Relaxed surfaces of GeAs (Pnnm)

Miller indices refer to the conventional cell with roughly a = 18.7 Å, b = 17.4 Å, c = 3.8 Å. A slab's termination, or an adsorbate's site, needn't be the most stable one. Unless it was free, the lattice is the bulk crystal's, which may come from another functional.

A (100) slab (20 As and 20 Ge atoms), relaxed in r2SCAN:
40
Lattice="3.7717 0 0 0 17.8433 0 0 0 30.2481" pbc="T T F"
As 1.886 2.041 7.068
Ge 0 0.576 7.551
As 0 14.809 8.537
As 1.886 11.412 8.778
Ge 1.886 3.175 9.257
As 0 4.759 9.283
Ge 0 17.041 9.616
Ge 1.886 13.721 9.66
Ge 0 10.788 10.214
As 0 8.361 10.501
As 1.886 17.226 11.176
Ge 1.886 1.818 11.325
Ge 0 4.774 11.753
Ge 1.886 8.123 12.054
As 1.886 13.779 12.125
Ge 0 12.215 12.224
As 0 2.51 12.728
As 1.886 5.81 12.918
Ge 1.886 9.579 14.076
As 0 11.112 14.395
As 0 6.731 15.853
Ge 1.886 8.264 16.172
As 1.886 12.033 17.33
As 0 15.333 17.52
Ge 0 5.628 18.024
As 1.886 4.064 18.123
Ge 1.886 9.72 18.194
Ge 0 13.069 18.495
Ge 1.886 16.025 18.923
As 1.886 0.618 19.072
As 0 9.482 19.747
Ge 0 7.055 20.034
Ge 0 0.802 20.632
Ge 1.886 4.122 20.589
As 0 13.085 20.965
Ge 1.886 14.668 20.991
As 1.886 6.432 21.47
As 0 3.034 21.711
Ge 0 17.267 22.697
As 1.886 15.802 23.18

A (110) slab (20 As and 20 Ge atoms), relaxed in r2SCAN:
40
Lattice="3.7717 0 0 0 25.2274 0 0 0 26.3504" pbc="T T F"
As 0 1.855 6.935
As 0 24.568 7.38
Ge 1.886 2.049 8.498
Ge 1.886 24.922 8.914
As 1.886 12.149 9.066
As 0 15.462 9.522
Ge 0 10.629 9.612
As 1.886 3.712 10.271
Ge 1.886 14.16 10.389
As 1.886 18.849 10.476
Ge 0 17.382 11.019
As 1.886 24.082 11.193
Ge 0 2.737 11.528
As 1.886 7.052 11.817
Ge 0 0.242 11.96
As 0 10.537 12.215
As 0 21.419 12.583
Ge 1.886 19.866 12.726
Ge 0 8.194 12.888
Ge 1.886 13.796 12.854
Ge 1.886 11.431 13.497
Ge 0 17.033 13.462
Ge 1.886 5.362 13.625
As 0 3.808 13.767
As 0 14.691 14.135
Ge 0 24.986 14.39
As 1.886 18.175 14.533
Ge 0 22.491 14.822
As 1.886 1.145 15.157
Ge 0 7.846 15.332
As 1.886 6.378 15.874
Ge 1.886 11.067 15.961
As 1.886 21.515 16.079
Ge 0 14.598 16.739
As 0 9.766 16.828
As 1.886 13.079 17.284
Ge 1.886 0.306 17.436
Ge 1.886 23.178 17.852
As 0 0.66 18.97
As 0 23.373 19.416
